Relaxed structures from a DFT study of the intrinsic stacking fault on (111) in a random zinc-blende Zn0.5Cd0.5Se alloy

They can include metastable forms and reference structures, such as a clean host or a free molecule. Learned potentials proposed many of the starting structures, and made any amorphous part.

The alloy (36 Cd, 72 Se and 36 Zn atoms), relaxed in r2SCAN:
144
Lattice="12.5068 -7.2208 0 0 14.4416 0 -2.0845 1.2035 20.4356" pbc="T T T"
Zn 10.413 -1.176 0.422
Zn 12.432 2.341 0.352
Zn 8.341 2.375 0.371
Cd 2.017 6.051 0.414
Cd 4.16 9.592 0.35
Cd 2.132 13.208 0.443
Zn 8.384 -4.768 0.517
Zn 6.302 -1.2 0.452
Cd 4.228 2.345 0.508
Zn -0.019 2.445 0.513
Cd 6.24 5.998 0.527
Cd 10.386 5.997 0.453
Se 8.172 2.553 2.837
Se -0.019 9.667 2.827
Se 6.09 -1.174 2.907
Se 10.439 -1.165 2.873
Se 0.173 2.374 2.973
Se 4.144 9.419 2.987
Se 8.355 9.484 2.985
Se 2.127 -1.082 3.097
Se 2.252 5.921 3.056
Se 10.42 6.203 3.095
Se 4.188 2.401 3.179
Se 6.238 5.982 3.175
Cd 8.27 0.072 3.731
Cd 10.491 -3.631 3.82
Zn 0.04 0.047 3.784
Cd 10.357 3.667 3.818
Cd 0.093 7.227 3.843
Cd 6.229 10.792 3.845
Zn 4.185 0.033 3.902
Zn 2.125 3.596 3.86
Zn 6.215 3.615 3.903
Zn 4.194 7.16 3.924
Zn 8.293 7.181 3.894
Cd 2.114 10.835 3.896
Se 0.017 14.425 6.226
Se 1.975 3.7 6.322
Se 4.357 -0.106 6.369
Se 8.283 0.08 6.371
Se 6.297 3.522 6.378
Se 8.166 7.138 6.368
Se 4.134 7.344 6.38
Se 10.552 -3.482 6.46
Se 10.269 3.713 6.46
Se 0.129 7.251 6.485
Se 6.224 10.73 6.496
Se 2.249 10.783 6.547
Cd 2.17 1.189 7.123
Cd 10.369 8.405 7.143
Zn 6.297 1.194 7.231
Cd 4.164 4.849 7.242
Zn 6.198 8.373 7.213
Zn 4.281 -2.426 7.284
Cd 8.332 -2.363 7.334
Cd 10.442 1.238 7.339
Zn 8.214 4.807 7.265
Zn 0.046 4.915 7.285
Zn 2.123 8.441 7.316
Cd 0.028 12.01 7.273
Se 4.421 -2.342 9.749
Se 2.116 1.177 9.749
Se 6.41 1.185 9.715
Se 6.219 8.274 9.672
Se 8.114 4.724 9.758
Se -0.025 5.013 9.77
Se 1.951 8.406 9.787
Se 10.427 8.355 9.768
Se 4.054 4.952 9.89
Se 0.026 11.878 9.906
Se 8.417 -2.233 9.968
Se 10.429 1.274 9.974
Cd 4.256 2.419 10.627
Zn 8.346 2.413 10.647
Cd 0.011 2.5 10.593
Zn 6.152 6.004 10.614
Cd 4.146 9.608 10.645
Cd 8.29 9.634 10.584
Zn 6.355 -1.09 10.664
Zn 10.468 -1.074 10.7
Cd 10.32 5.883 10.669
Zn 2.005 6.109 10.669
Zn -0.009 9.584 10.745
Cd 2.191 13.166 10.697
Se 6.315 -1.007 13.147
Se 8.449 2.405 13.135
Se 6.039 6.083 13.081
Se 10.455 -1.013 13.166
Se 0.005 2.365 13.218
Se 1.978 6.152 13.153
Se 8.276 9.596 13.205
Se 0.003 9.657 13.232
Se 4.177 2.266 13.251
Se 10.413 5.839 13.303
Se 4.015 9.561 13.297
Se 2.282 13.087 13.332
Cd 6.166 -3.506 14.004
Cd 10.39 -3.514 13.99
Zn 8.39 0.088 13.984
Cd 6.287 3.623 14.048
Zn 4.039 7.206 14.013
Zn -0.024 7.326 14.042
Zn 4.232 -0.037 14.07
Zn 10.447 3.523 14.082
Cd 2.11 3.671 14.092
Cd 8.25 7.122 14.105
Zn 2.035 10.762 14.121
Cd 0.082 14.33 14.118
Se 4.14 0.039 16.524
Se 8.45 0.102 16.47
Se 3.978 7.1 16.498
Se -0.06 7.334 16.522
Se 6.238 -3.594 16.626
Se 10.434 -3.616 16.607
Se 10.395 3.605 16.581
Se 1.938 10.73 16.592
Se 2.22 3.519 16.732
Se 6.275 3.767 16.684
Se 8.326 7.055 16.734
Se 0.166 14.309 16.76
Zn 2.015 8.374 17.326
Zn 10.42 1.269 17.394
Cd 6.124 8.346 17.443
Zn -0.058 11.932 17.446
Zn 2.168 1.153 17.461
Cd 6.282 1.251 17.489
Zn 8.374 4.737 17.51
Zn 4.183 4.814 17.466
Cd 0.061 4.855 17.473
Cd 10.485 8.365 17.504
Cd 4.069 12.029 17.509
Cd 8.354 -2.329 17.562
Se 2.081 8.355 19.788
Se 2.249 1.094 19.928
Se 10.271 1.235 19.896
Se 4.288 4.762 19.93
Se -0.163 11.934 19.917
Se 8.315 4.69 19.99
Se 10.426 -5.88 20.128
Se 6.263 1.186 20.148
Se -0.079 4.729 20.102
Se 6.214 8.59 20.074
Se 8.351 -2.367 20.215
Se 4.302 -2.338 20.152

The alloy (36 Cd, 72 Se and 36 Zn atoms), relaxed in r2SCAN:
144
Lattice="12.5068 -7.2208 0 0 14.4416 0 0 -2.4069 20.4375" pbc="T T T"
Zn 2.1 -1.21 0.411
Zn 10.451 -1.229 0.424
Cd 4.15 2.375 0.416
Cd 12.498 2.387 0.398
Zn 1.999 6.02 0.375
Cd 6.234 6.036 0.384
Cd 4.146 9.587 0.44
Zn 8.391 -4.82 0.475
Zn 12.472 -4.807 0.481
Cd 8.388 2.409 0.492
Zn 10.479 6.022 0.482
Cd 6.266 -1.25 0.556
Se 2.063 6.089 2.848
Se 8.18 -4.801 2.932
Se 12.503 -4.806 2.926
Se 2.285 -1.26 2.892
Se 10.285 -1.061 2.882
Se 6.22 5.813 3.011
Se 10.437 5.846 2.955
Se 0.006 9.822 3.042
Se 4.343 2.284 3.061
Se 4.198 9.744 3.09
Se 6.272 -1.209 3.213
Se 8.336 2.372 3.153
Cd 10.347 -3.544 3.768
Cd 0.09 -0.078 3.789
Cd 2.178 3.619 3.801
Zn 2.122 10.879 3.769
Zn 6.266 -3.589 3.896
Zn 4.2 -0.032 3.872
Zn 8.312 0.011 3.901
Cd 12.452 0.09 3.851
Zn 6.287 3.537 3.911
Zn 10.383 3.558 3.884
Cd 4.198 7.234 3.926
Cd 8.328 7.161 3.851
Se 2.094 10.815 6.21
Se 4.046 0.076 6.327
Se 6.44 -3.722 6.369
Se 10.366 -3.528 6.401
Se 8.378 -0.088 6.38
Se 0.134 0.114 6.436
Se 10.254 3.519 6.359
Se 6.22 3.726 6.372
Se 12.355 0.111 6.484
Se 2.216 3.641 6.459
Se 8.316 7.111 6.501
Se 4.339 7.172 6.568
Cd 4.251 -2.436 7.125
Cd 12.45 4.79 7.145
Zn 8.373 -2.415 7.242
Cd 6.239 1.233 7.236
Zn 8.283 4.752 7.208
Cd 10.429 -5.982 7.325
Zn 10.29 1.197 7.274
Zn 2.122 1.309 7.272
Cd 0.034 4.846 7.339
Zn 4.206 4.82 7.311
Cd 2.119 8.409 7.279
Zn 6.376 8.403 7.289
Se 8.487 -2.422 9.726
Se 8.304 4.663 9.668
Se 4.194 -2.435 9.75
Se 10.186 1.115 9.764
Se 2.059 1.41 9.759
Se 4.031 4.795 9.785
Se 6.509 8.489 9.753
Se 0.001 11.959 9.766
Se 6.131 1.341 9.885
Se 2.112 8.271 9.91
Se 10.501 -5.837 9.961
Se 0.004 4.882 9.975
Cd 6.331 -1.19 10.633
Zn 10.43 -1.196 10.65
Cd 2.087 -1.101 10.575
Zn 8.223 2.397 10.618
Cd 6.228 5.994 10.641
Cd 10.374 6.032 10.569
Zn 8.438 -4.698 10.672
Cd 12.4 2.263 10.665
Zn 0.046 2.531 10.703
Zn 4.089 2.5 10.672
Zn 2.071 5.974 10.743
Cd 4.28 9.554 10.702
Se 10.54 -1.206 13.139
Se 8.11 2.484 13.086
Se 8.393 -4.616 13.157
Se 2.083 -1.235 13.2
Se 4.072 2.545 13.159
Se 0.039 2.581 13.168
Se 2.08 6.043 13.23
Se 10.372 6.01 13.189
Se 6.261 -1.339 13.257
Se 12.489 2.213 13.296
Se 6.096 5.957 13.294
Se 4.36 9.473 13.336
Cd 12.483 -7.132 14.041
Zn 10.483 -3.528 13.968
Cd 8.378 0.022 14.038
Zn 6.119 3.616 14.045
Zn 2.064 3.712 14.032
Cd 8.252 7.319 14.003
Zn 6.303 -3.641 14.076
Cd 4.185 0.059 14.092
Cd 10.335 3.535 14.055
Zn 0.026 7.128 14.113
Zn 4.109 7.143 14.117
Cd 2.15 10.728 14.075
Se 10.553 -3.506 16.449
Se 6.192 -3.553 16.533
Se 6.063 3.534 16.542
Se 2.03 3.721 16.509
Se 12.491 -0.004 16.622
Se 4.002 7.109 16.586
Se 8.326 7.22 16.624
Se 4.282 -0.087 16.731
Se 0.018 -0.028 16.661
Se 8.37 0.186 16.672
Se 10.426 3.489 16.677
Se 2.216 10.722 16.712
Cd 8.373 -2.347 17.41
Zn 6.257 1.214 17.42
Zn 4.067 4.773 17.386
Zn 0.016 4.859 17.408
Zn 2.049 8.37 17.444
Cd 6.139 8.413 17.442
Cd 10.428 -5.927 17.543
Zn 4.195 -2.458 17.466
Zn 10.467 1.193 17.474
Cd 2.139 1.265 17.504
Cd 8.251 4.733 17.504
Cd 0.053 11.955 17.596
Se 4.106 -2.516 19.937
Se 12.468 -2.522 19.913
Se 6.271 1.176 19.867
Se 10.435 1.357 19.937
Se 4.003 4.722 19.871
Se 2.083 8.534 19.913
Se 8.453 -2.489 20.046
Se 1.945 1.249 20.143
Se 6.38 8.314 20.066
Se 10.43 -6.019 20.195
Se 0.025 -2.386 20.242
Se 8.484 4.876 20.152

The alloy (36 Cd, 72 Se and 36 Zn atoms), relaxed in r2SCAN:
144
Lattice="12.5068 -7.2208 0 0 14.4416 0 2.0845 1.2035 20.4313" pbc="T T T"
Zn 12.509 2.327 0.345
Zn 10.514 -1.181 0.445
Zn 4.183 2.426 0.418
Zn 2.043 6.053 0.363
Zn 4.052 9.555 0.391
Cd 8.357 9.644 0.414
Cd 2.097 13.222 0.418
Cd 6.248 -1.184 0.505
Cd 8.367 2.37 0.496
Zn 0.068 2.456 0.539
Cd 6.138 6.001 0.453
Cd 10.445 5.955 0.54
Se 12.34 2.529 2.815
Se 2.074 6.052 2.823
Se 10.28 -1.169 2.904
Se 4.359 2.359 2.898
Se 4.122 9.649 2.862
Se 12.53 -4.958 3.002
Se 8.328 9.43 3.046
Se 6.287 -1.073 3.142
Se 6.4 5.902 3.084
Se 2.1 13.422 3.067
Se 8.351 2.408 3.169
Se 10.42 5.966 3.191
Zn 4.201 0.061 3.797
Cd 12.447 0.07 3.758
Cd 2.181 3.586 3.776
Cd 4.226 7.201 3.846
Cd 1.994 10.892 3.818
Cd 10.417 -3.634 3.873
Zn 8.369 0.039 3.891
Zn 6.283 3.576 3.867
Zn 10.39 3.599 3.897
Zn 8.367 7.146 3.919
Zn 12.476 7.173 3.887
Cd 6.266 10.827 3.898
Se 4.173 -0.004 6.234
Se 6.138 3.682 6.326
Se 8.535 -0.11 6.364
Se 12.46 0.079 6.388
Se 10.468 3.511 6.375
Se 2.222 3.743 6.425
Se 12.338 7.134 6.365
Se 8.304 7.334 6.381
Se 10.401 -3.712 6.519
Se 4.296 7.245 6.488
Se 1.925 10.939 6.46
Se 6.418 10.784 6.553
Cd 2.018 1.201 7.146
Cd 6.346 1.172 7.125
Zn 10.467 1.189 7.241
Cd 8.331 4.837 7.234
Zn 10.366 8.365 7.211
Zn 8.451 -2.428 7.291
Cd 12.518 -2.368 7.337
Zn 12.376 4.808 7.269
Zn 4.214 4.908 7.284
Zn 6.294 8.439 7.311
Cd 2.113 8.466 7.343
Cd 4.195 12.014 7.264
Se 10.577 1.182 9.724
Se 10.386 8.272 9.674
Se 8.587 -2.342 9.757
Se 2.073 1.138 9.769
Se 6.284 1.171 9.75
Se 12.274 4.727 9.761
Se 4.143 5.007 9.768
Se 6.12 8.407 9.784
Se 8.216 4.946 9.884
Se 4.195 11.874 9.898
Se 12.587 -2.228 9.972
Se 2.085 8.496 9.976
Cd 12.447 -4.799 10.594
Cd 8.422 2.416 10.63
Cd 4.174 2.491 10.583
Zn 10.306 6.004 10.616
Cd 6.355 -1.279 10.704
Zn 10.521 -1.092 10.677
Zn 12.511 2.419 10.651
Zn 2.134 6.146 10.7
Zn 6.172 6.11 10.661
Zn 4.157 9.58 10.738
Cd 8.316 9.606 10.651
Cd 1.985 13.1 10.656
Se 12.617 2.418 13.14
Se 10.193 6.093 13.084
Se 6.146 6.159 13.145
Se 12.45 -4.82 13.216
Se 10.485 -1.002 13.163
Se 4.175 2.344 13.208
Se 2.129 6.207 13.164
Se 4.171 9.645 13.224
Se 6.452 -1.36 13.338
Se 8.351 2.269 13.254
Se 8.197 9.565 13.306
Se 2.092 13.049 13.29
Cd 10.338 -3.496 14.046
Zn 12.574 0.096 13.966
Cd 2.077 3.709 13.997
Cd 12.432 7.126 14.04
Zn 8.191 7.215 14.036
Cd 4.254 -0.123 14.14
Zn 8.392 -0.03 14.082
Cd 10.453 3.639 14.058
Cd 6.269 3.675 14.058
Zn 4.151 7.323 14.058
Zn 2.12 10.738 14.088
Zn 6.198 10.748 14.102
Se 12.655 0.124 16.445
Se 8.279 0.062 16.539
Se 8.108 7.116 16.529
Se 4.119 7.322 16.544
Se 2.14 3.609 16.614
Se 6.082 10.709 16.565
Se 2.079 10.816 16.59
Se 10.405 -3.578 16.673
Se 6.365 3.541 16.692
Se 10.431 3.804 16.696
Se 12.516 7.057 16.663
Se 4.334 -0.142 16.785
Cd 10.468 1.264 17.402
Cd 10.314 8.318 17.377
Zn 6.153 8.397 17.407
Zn 2.112 8.484 17.429
Cd 8.183 -2.408 17.463
Cd 12.563 -2.302 17.516
Cd 2.135 1.142 17.494
Zn 6.305 1.203 17.472
Zn 8.313 4.817 17.472
Zn 12.566 4.754 17.467
Zn 4.131 11.921 17.479
Cd 4.243 4.862 17.557
Se 6.271 1.338 19.936
Se 8.264 4.736 19.937
Se 12.632 4.723 19.926
Se 2.09 8.403 19.949
Se 6.097 8.454 19.905
Se 10.57 1.085 20.033
Se 10.401 8.363 20.003
Se 4.122 11.902 19.966
Se 2.067 1.37 20.114
Se 8.154 11.96 20.095
Se 12.672 -2.323 20.162
Se 4.195 4.846 20.207

The alloy (36 Cd, 72 Se and 36 Zn atoms), relaxed in r2SCAN:
144
Lattice="12.5068 -7.2208 0 0 14.4416 0 0 -2.4069 20.4332" pbc="T T T"
Zn 2.034 8.381 0.314
Zn 12.472 -2.37 0.437
Zn 10.468 1.109 0.408
Zn 2.071 1.222 0.411
Cd 4.143 4.837 0.389
Cd 8.422 4.755 0.434
Cd 6.234 8.478 0.41
Zn 10.458 -5.94 0.469
Cd 4.134 -2.375 0.499
Zn 8.372 -2.37 0.506
Cd 6.267 1.195 0.489
Cd 0 11.965 0.473
Se 2.117 8.524 2.805
Se 10.448 -6.022 2.919
Se 2.255 1.108 2.868
Se 10.248 1.223 2.894
Se 0.056 4.87 2.89
Se 8.174 -2.272 2.967
Se 4.377 4.802 3.017
Se 6.278 8.617 3.046
Se 12.453 4.609 3.122
Se 8.349 4.655 3.078
Se 4.159 -2.38 3.158
Se 6.236 1.208 3.157
Cd 10.364 -3.525 3.767
Cd 0.084 -0.047 3.824
Cd 12.469 0.127 3.809
Cd 2.177 3.575 3.813
Zn 2.1 10.793 3.764
Zn 6.254 -3.528 3.889
Zn 4.193 0.002 3.877
Zn 8.295 0.025 3.853
Zn 10.355 3.482 3.876
Zn 6.298 3.571 3.909
Cd 8.329 7.18 3.885
Cd 4.188 7.278 3.921
Se 2.104 10.752 6.212
Se 8.376 -0.087 6.346
Se 4.049 0.095 6.337
Se 6.439 -3.696 6.364
Se 10.363 -3.536 6.403
Se 12.357 0.116 6.45
Se 10.239 3.484 6.353
Se 6.223 3.734 6.373
Se 0.135 0.107 6.469
Se 2.211 3.623 6.466
Se 8.316 7.109 6.531
Se 4.338 7.177 6.564
Cd 4.231 -2.43 7.104
Cd 12.454 4.756 7.105
Zn 8.375 -2.405 7.234
Cd 6.253 1.239 7.234
Zn 8.288 4.744 7.216
Cd 10.43 -5.984 7.349
Zn 10.289 1.175 7.273
Zn 2.121 1.301 7.302
Zn 4.203 4.82 7.297
Cd 0.029 4.852 7.317
Cd 2.112 8.371 7.322
Zn 6.371 8.421 7.282
Se 4.183 -2.434 9.733
Se 8.489 -2.425 9.718
Se 8.31 4.655 9.674
Se 12.502 4.73 9.739
Se 6.505 8.497 9.75
Se 10.189 1.103 9.761
Se 2.057 1.4 9.782
Se 4.033 4.792 9.772
Se 6.136 1.342 9.883
Se 2.108 8.263 9.94
Se 10.5 -5.844 9.985
Se 0.006 4.879 9.959
Cd 6.325 -1.194 10.608
Zn 10.432 -1.206 10.647
Cd 2.074 -1.121 10.585
Zn 8.229 2.39 10.621
Cd 6.232 5.996 10.623
Cd 10.381 6.019 10.583
Zn 8.437 -4.697 10.677
Cd 12.392 2.27 10.67
Zn 0.045 2.535 10.709
Zn 4.091 2.501 10.667
Zn 2.072 5.957 10.742
Cd 4.279 9.565 10.699
Se 10.539 -1.209 13.134
Se 8.118 2.48 13.088
Se 8.395 -4.61 13.166
Se 2.075 -1.253 13.21
Se 6.254 -1.338 13.231
Se 0.041 2.589 13.177
Se 4.069 2.551 13.152
Se 2.09 6.033 13.224
Se 10.369 5.986 13.206
Se 12.495 2.213 13.302
Se 6.108 5.957 13.276
Se 4.363 9.483 13.333
Cd 12.476 -7.13 14.025
Zn 10.486 -3.524 13.984
Cd 8.368 0.012 14.028
Zn 6.121 3.615 14.028
Cd 8.257 7.322 14.005
Zn 6.303 -3.627 14.075
Cd 4.181 0.062 14.063
Cd 10.339 3.511 14.096
Zn 2.067 3.711 14.052
Zn 0.035 7.118 14.086
Zn 4.122 7.147 14.089
Cd 2.155 10.715 14.115
Se 6.182 -3.518 16.531
Se 10.561 -3.501 16.47
Se 6.06 3.528 16.521
Se 2.041 3.721 16.536
Se 12.504 -7.245 16.644
Se 4.026 7.116 16.553
Se 0.004 7.187 16.586
Se 8.313 7.223 16.629
Se 4.278 -0.067 16.701
Se 8.352 0.157 16.662
Se 10.426 3.421 16.722
Se 2.226 10.695 16.758
Cd 8.375 -2.363 17.442
Zn 6.255 1.215 17.411
Zn 4.088 4.793 17.37
Zn 0.027 4.86 17.44
Zn 2.057 8.319 17.438
Cd 6.133 8.447 17.426
Cd 10.415 -5.924 17.548
Zn 4.187 -2.417 17.469
Zn 10.479 1.094 17.459
Cd 2.13 1.249 17.49
Cd 8.246 4.718 17.46
Cd 0.048 11.955 17.552
Se 4.067 4.887 19.847
Se 4.059 -2.325 19.933
Se 10.471 0.978 19.915
Se 6.268 1.217 19.857
Se 2.097 8.28 19.904
Se 6.367 -5.864 20.048
Se 12.505 -2.455 19.958
Se 8.454 -2.482 20.086
Se 1.934 1.166 20.124
Se 8.474 4.876 20.093
Se 12.497 -9.542 20.187
Se 10.411 -5.969 20.199

The alloy (36 Cd, 72 Se and 36 Zn atoms), relaxed in r2SCAN:
144
Lattice="12.5068 -7.2208 0 0 14.4416 0 2.0845 1.2035 20.4345" pbc="T T T"
Zn 2.033 8.355 0.287
Zn 12.464 -2.394 0.434
Zn 10.472 1.127 0.402
Cd 4.145 4.824 0.352
Cd 12.487 4.769 0.415
Cd 6.266 8.439 0.4
Cd 4.124 12.064 0.4
Zn 8.419 -2.37 0.491
Zn 2.024 1.202 0.509
Cd 6.279 1.196 0.483
Cd 8.426 4.775 0.52
Zn 10.452 8.465 0.518
Se 2.136 8.435 2.765
Se 12.534 -2.398 2.885
Se 8.378 -2.216 2.943
Se 10.278 1.333 2.889
Se 2.04 1.011 2.991
Se 4.336 4.718 2.979
Se 10.419 8.287 2.988
Se 6.421 8.384 3.035
Se 4.18 12.139 3.039
Se 12.309 4.823 3.056
Se 6.261 1.228 3.15
Se 8.326 4.799 3.177
Cd 12.453 0.093 3.742
Cd 10.415 -3.643 3.846
Zn 4.172 0.02 3.802
Zn 8.368 0.071 3.838
Cd 2.139 3.539 3.818
Zn 12.441 7.147 3.842
Cd 2.016 10.86 3.844
Zn 6.29 3.596 3.909
Zn 10.353 3.597 3.898
Cd 4.214 7.194 3.857
Zn 8.384 7.184 3.877
Cd 6.333 10.872 3.914
Se 4.169 -0.022 6.244
Se 8.532 -0.093 6.325
Se 12.324 7.12 6.329
Se 12.451 0.086 6.38
Se 10.442 3.511 6.378
Se 6.14 3.704 6.364
Se 8.314 7.353 6.351
Se 10.4 -3.713 6.495
Se 2.204 3.725 6.464
Se 4.287 7.245 6.497
Se 1.93 10.931 6.482
Se 6.438 10.796 6.562
Cd 2.004 1.172 7.148
Cd 6.34 1.177 7.112
Zn 10.456 1.191 7.237
Cd 8.332 4.869 7.245
Zn 10.373 8.368 7.201
Zn 8.466 -2.406 7.276
Cd 12.502 -2.359 7.337
Zn 12.368 4.798 7.254
Zn 4.198 4.909 7.3
Zn 6.298 8.439 7.294
Cd 4.203 12.003 7.278
Cd 2.102 8.455 7.358
Se 8.596 -2.329 9.744
Se 6.28 1.172 9.74
Se 10.573 1.184 9.72
Se 10.395 8.274 9.66
Se 2.077 1.125 9.771
Se 12.274 4.723 9.751
Se 4.139 5.009 9.783
Se 6.121 8.404 9.771
Se 8.221 4.959 9.892
Se 4.201 11.873 9.911
Se 12.581 -2.226 9.975
Se 2.088 8.49 9.987
Cd 12.456 -4.8 10.585
Cd 8.415 2.421 10.615
Zn 12.511 2.414 10.647
Cd 4.172 2.49 10.586
Zn 10.317 6.01 10.614
Cd 8.317 9.612 10.618
Cd 6.363 -1.274 10.7
Zn 10.52 -1.084 10.686
Zn 2.128 6.142 10.715
Zn 6.172 6.114 10.669
Zn 4.164 9.576 10.74
Cd 1.981 13.089 10.662
Se 12.619 2.401 13.134
Se 10.204 6.094 13.08
Se 12.449 -4.841 13.206
Se 10.474 -0.997 13.173
Se 8.336 2.272 13.24
Se 4.168 2.356 13.213
Se 2.123 6.2 13.18
Se 6.152 6.161 13.154
Se 4.177 9.643 13.226
Se 6.45 -1.35 13.334
Se 8.191 9.567 13.271
Se 2.083 13.039 13.296
Cd 10.336 -3.507 14.006
Zn 12.567 0.086 13.987
Cd 10.451 3.627 14.022
Cd 2.058 3.699 14.011
Zn 8.206 7.226 14.023
Cd 4.244 -0.117 14.121
Zn 8.382 -0.016 14.094
Cd 6.267 3.677 14.076
Cd 12.432 7.119 14.076
Zn 4.151 7.321 14.057
Zn 2.117 10.725 14.085
Zn 6.208 10.758 14.093
Se 12.643 0.1 16.472
Se 8.152 7.14 16.515
Se 4.127 7.326 16.542
Se 10.396 -3.609 16.628
Se 8.254 0.094 16.554
Se 2.092 3.598 16.628
Se 6.116 10.733 16.557
Se 2.081 10.792 16.585
Se 6.372 3.557 16.715
Se 10.438 3.769 16.654
Se 12.525 7.03 16.701
Se 4.315 -0.134 16.765
Cd 10.46 1.249 17.436
Zn 8.356 4.835 17.423
Cd 10.347 8.322 17.438
Zn 6.178 8.405 17.359
Zn 2.107 8.463 17.437
Zn 4.133 11.924 17.427
Cd 8.227 -2.386 17.451
Cd 12.504 -2.33 17.548
Cd 2.134 1.139 17.529
Zn 6.26 1.215 17.493
Zn 12.556 4.709 17.456
Cd 4.217 4.855 17.514
Se 6.163 8.491 19.834
Se 12.527 4.601 19.912
Se 8.385 4.837 19.871
Se 4.156 11.874 19.891
Se 6.119 1.322 19.964
Se 2.072 8.359 19.955
Se 8.478 -2.276 20.077
Se 10.55 1.13 20.079
Se 4.014 4.749 20.149
Se 10.584 8.465 20.069
Se 12.506 -2.403 20.198
Se 2.063 1.307 20.162

The alloy (36 Cd, 72 Se and 36 Zn atoms), relaxed in r2SCAN:
144
Lattice="12.5068 -7.2208 0 0 14.4416 0 -2.0845 1.2035 20.4334" pbc="T T T"
Zn 2.082 8.329 0.306
Cd 4.128 -2.369 0.396
Zn 10.529 1.096 0.368
Cd 6.252 1.204 0.39
Zn 0.002 4.811 0.423
Cd 8.407 4.778 0.416
Cd 6.247 8.415 0.442
Cd 0.029 11.987 0.414
Zn 10.453 -5.978 0.55
Zn 8.422 -2.416 0.472
Zn 2.054 1.247 0.534
Cd 4.139 4.837 0.515
Se 10.498 1.221 2.831
Se 2.279 8.381 2.797
Se 8.358 -2.423 2.916
Se 0.145 4.744 2.879
Se 4.19 -2.203 3.029
Se 2.092 1.231 3.033
Se 6.088 1.349 3.041
Se 10.367 8.24 3.022
Se 0.031 12.116 3.049
Se 8.142 4.827 3.055
Se 6.238 8.273 3.084
Se 4.151 4.818 3.171
Cd 10.497 -3.667 3.828
Zn 0.022 0.022 3.754
Cd 8.296 0.075 3.754
Zn 2.094 3.599 3.821
Cd 0.124 7.212 3.806
Zn 4.149 0.09 3.893
Zn 6.178 3.636 3.941
Cd 10.356 3.658 3.868
Zn 8.276 7.134 3.879
Zn 4.166 7.194 3.862
Cd 2.162 10.801 3.897
Cd 6.232 10.798 3.881
Se 0.01 14.426 6.206
Se 1.954 3.707 6.296
Se 4.113 7.366 6.336
Se 4.334 -0.081 6.367
Se 8.276 0.089 6.397
Se 6.264 3.536 6.411
Se 8.154 7.121 6.359
Se 10.543 -3.489 6.467
Se 10.262 3.721 6.503
Se 0.129 7.25 6.453
Se 6.223 10.734 6.527
Se 2.259 10.779 6.547
Cd 2.146 1.206 7.127
Cd 10.357 8.392 7.134
Zn 6.28 1.201 7.242
Cd 4.127 4.879 7.229
Zn 6.184 8.364 7.198
Zn 4.277 -2.406 7.282
Cd 8.334 -2.355 7.349
Cd 10.449 1.232 7.341
Zn 8.196 4.805 7.287
Zn 0.035 4.917 7.276
Zn 2.113 8.44 7.311
Cd 0.039 12.017 7.263
Se 4.413 -2.325 9.75
Se 2.099 1.187 9.749
Se 6.402 1.185 9.726
Se 6.21 8.267 9.659
Se 8.103 4.723 9.775
Se -0.032 5.018 9.763
Se 10.412 8.347 9.759
Se 1.943 8.408 9.776
Se 4.042 4.96 9.88
Se 0.031 11.881 9.899
Se 8.408 -2.232 9.986
Se 10.424 1.27 9.976
Cd 4.246 2.425 10.615
Cd -0.013 2.505 10.583
Zn 6.138 6.005 10.62
Cd 4.143 9.616 10.618
Cd 8.278 9.63 10.579
Zn 6.346 -1.084 10.686
Zn 10.463 -1.077 10.71
Zn 8.342 2.41 10.654
Cd 10.322 5.874 10.664
Zn 1.998 6.114 10.663
Zn -0.014 9.585 10.735
Cd 2.185 13.178 10.706
Se 8.45 2.398 13.142
Se 6.037 6.087 13.087
Se 1.986 6.161 13.144
Se 6.306 -0.998 13.174
Se 10.462 -1.024 13.176
Se 4.176 2.269 13.24
Se -0.005 2.354 13.207
Se 0.007 9.647 13.22
Se 8.282 9.594 13.202
Se 10.416 5.817 13.297
Se 4.024 9.568 13.27
Se 2.279 13.094 13.34
Cd 6.172 -3.508 14.001
Cd 10.394 -3.524 14.014
Zn 8.4 0.082 13.992
Cd 6.284 3.623 14.046
Zn 4.04 7.226 14.014
Zn -0.016 7.321 14.041
Zn 4.216 -0.019 14.098
Zn 10.456 3.503 14.087
Cd 2.1 3.673 14.051
Cd 8.263 7.118 14.089
Zn 2.04 10.756 14.091
Cd 0.068 14.324 14.123
Se 8.475 0.099 16.479
Se 3.99 7.144 16.503
Se -0.034 7.322 16.522
Se 6.235 -3.596 16.623
Se 10.443 -3.63 16.633
Se 4.087 0.086 16.56
Se 10.418 3.566 16.586
Se 1.948 10.718 16.555
Se 2.205 3.544 16.686
Se 6.263 3.768 16.681
Se 8.359 7.035 16.718
Se 0.13 14.294 16.766
Zn 10.461 1.233 17.426
Zn 4.164 4.843 17.412
Cd 6.178 8.339 17.433
Zn 2.015 8.388 17.358
Zn -0.031 11.907 17.428
Zn 2.077 1.203 17.466
Cd 6.291 1.241 17.457
Zn 8.392 4.711 17.467
Cd 0.069 4.855 17.496
Cd 4.052 12.044 17.453
Cd 8.351 -2.335 17.55
Cd 10.475 8.365 17.568
Se 2.013 8.45 19.835
Se 10.459 1.119 19.94
Se 1.924 1.313 19.931
Se 8.385 4.6 19.924
Se 4.157 4.866 19.857
Se 0.014 11.845 19.892
Se 4.299 -2.306 20.078
Se 6.389 1.116 20.105
Se -0.108 4.764 20.128
Se 6.412 8.495 20.066
Se 10.423 -5.897 20.205
Se 8.37 -2.409 20.2
